Relaxed crystal structures

Li2VCl4 (Imma), relaxed in r2SCAN:
{"group": "Imma", "cell": {"a": 7.292, "b": 7.287, "c": 10.501}, "sites": [["Li", "4c", 0.25, 0.25, 0.25], ["Li", "4e", 0, 0.25, 0.6394], ["V", "4a", 0, 0, 0], ["Cl", "8h", 0, 0.0133, 0.2356], ["Cl", "8i", 0.2366, 0.25, 0.0019]]}

Li2TiCl4 (Imma), relaxed in r2SCAN:
{"group": "Imma", "cell": {"a": 7.365, "b": 7.393, "c": 10.525}, "sites": [["Li", "4c", 0.25, 0.25, 0.25], ["Li", "4e", 0, 0.25, 0.6363], ["Ti", "4a", 0, 0, 0], ["Cl", "8h", 0, 0.0134, 0.2391], ["Cl", "8i", 0.2402, 0.25, 0.0032]]}

Cs2TiCl4 (Cmcm), relaxed in r2SCAN:
{"group": "Cmcm", "cell": {"a": 7.156, "b": 21.887, "c": 5.837}, "sites": [["Ti", "4a", 0, 0, 0], ["Cs", "4c", 0, 0.6016, 0.25], ["Cs", "4c", 0, 0.8047, 0.25], ["Cl", "4c", 0, 0.0952, 0.25], ["Cl", "8g", 0.2457, 0.9532, 0.25], ["Cl", "4c", 0, 0.2894, 0.25]]}

Cs2TiCl4 (Cmcm), relaxed in HSE06:
{"group": "Cmcm", "cell": {"a": 7.205, "b": 22.287, "c": 5.927}, "sites": [["Ti", "4a", 0, 0, 0], ["Cs", "4c", 0, 0.5999, 0.25], ["Cs", "4c", 0, 0.8046, 0.25], ["Cl", "4c", 0, 0.093, 0.25], ["Cl", "8g", 0.2437, 0.9544, 0.25], ["Cl", "4c", 0, 0.2879, 0.25]]}

Fe2OCl4 (C2/m), relaxed in r2SCAN:
{"group": "C2/m", "cell": {"a": 10.025, "b": 6.878, "c": 5.794, "beta": 108.84}, "sites": [["Fe", "4i", 0.0861, 0, 0.2821], ["O", "2c", 0, 0, 0.5], ["Cl", "4i", 0.3132, 0, 0.4152], ["Cl", "4g", 0, 0.2443, 0]]}

Fe2OCl4 (P-1), relaxed in r2SCAN:
{"group": "P-1", "cell": {"a": 5.771, "b": 6.548, "c": 6.638, "alpha": 70.45, "beta": 83.92, "gamma": 124.11}, "sites": [["Fe", "2i", 0.1347, 0.8179, 0.4991], ["O", "1f", 0.5, 0, 0.5], ["Cl", "2i", 0.0629, 0.0846, 0.2324], ["Cl", "2i", 0.2036, 0.6515, 0.2342]]}

Fe2OCl4 (P-1), relaxed in r2SCAN:
{"group": "P-1", "cell": {"a": 5.763, "b": 5.812, "c": 6.401, "alpha": 65.43, "beta": 77.32, "gamma": 68.78}, "sites": [["Fe", "2i", 0.3176, 0.8154, 0.5021], ["O", "1f", 0.5, 0, 0.5], ["Cl", "2i", 0.0221, 0.1781, 0.2313], ["Cl", "2i", 0.4516, 0.6158, 0.2326]]}

Fe2OCl4 (C2/m), relaxed in r2SCAN:
{"group": "C2/m", "cell": {"a": 12.422, "b": 3.356, "c": 9.038, "beta": 123.92}, "sites": [["Fe", "4i", 0.1408, 0, 0.2162], ["O", "2a", 0, 0, 0], ["Cl", "4i", 0.271, 0.5, 0.2052], ["Cl", "4i", 0.0939, 0.5, 0.3614]]}

Fe2OCl4 (C2/m), relaxed in HSE06:
{"group": "C2/m", "cell": {"a": 13.735, "b": 3.344, "c": 10.024, "beta": 125.5}, "sites": [["Fe", "4i", 0.1286, 0, 0.2018], ["O", "2a", 0, 0, 0], ["Cl", "4i", 0.2535, 0.5, 0.2066], ["Cl", "4i", 0.0903, 0.5, 0.3358]]}

Mn2OCl4 (P-1), relaxed in r2SCAN:
{"group": "P-1", "cell": {"a": 3.661, "b": 6.414, "c": 6.627, "alpha": 87.66, "beta": 79.85, "gamma": 77.38}, "sites": [["Mn", "2i", 0.0543, 0.7421, 0.0981], ["O", "1a", 0, 0, 0], ["Cl", "2i", 0.1902, 0.3749, 0.1765], ["Cl", "2i", 0.4156, 0.7962, 0.3291]]}

Fe2OCl4 (Pmmn), relaxed in r2SCAN:
{"group": "Pmmn", "origin": 2, "cell": {"a": 3.357, "b": 14.655, "c": 7.088}, "sites": [["Fe", "4e", 0.25, 0.1306, 0.1253], ["O", "2a", 0.25, 0.25, 0.1247], ["Cl", "4e", 0.25, 0.594, 0.6509], ["Cl", "4e", 0.25, 0.5966, 0.1052]]}

Fe2OCl4 (P21/m), relaxed in r2SCAN:
{"group": "P2_1/m", "cell": {"a": 8.932, "b": 3.41, "c": 11.99, "beta": 121.21}, "sites": [["Fe", "2e", 0.1242, 0.25, 0.9803], ["Fe", "2e", 0.1429, 0.25, 0.3026], ["O", "2e", 0.0399, 0.25, 0.0989], ["Cl", "2e", 0.6566, 0.25, 0.9402], ["Cl", "2e", 0.0979, 0.25, 0.77], ["Cl", "2e", 0.6607, 0.25, 0.6659], ["Cl", "2e", 0.1843, 0.25, 0.4975]]}
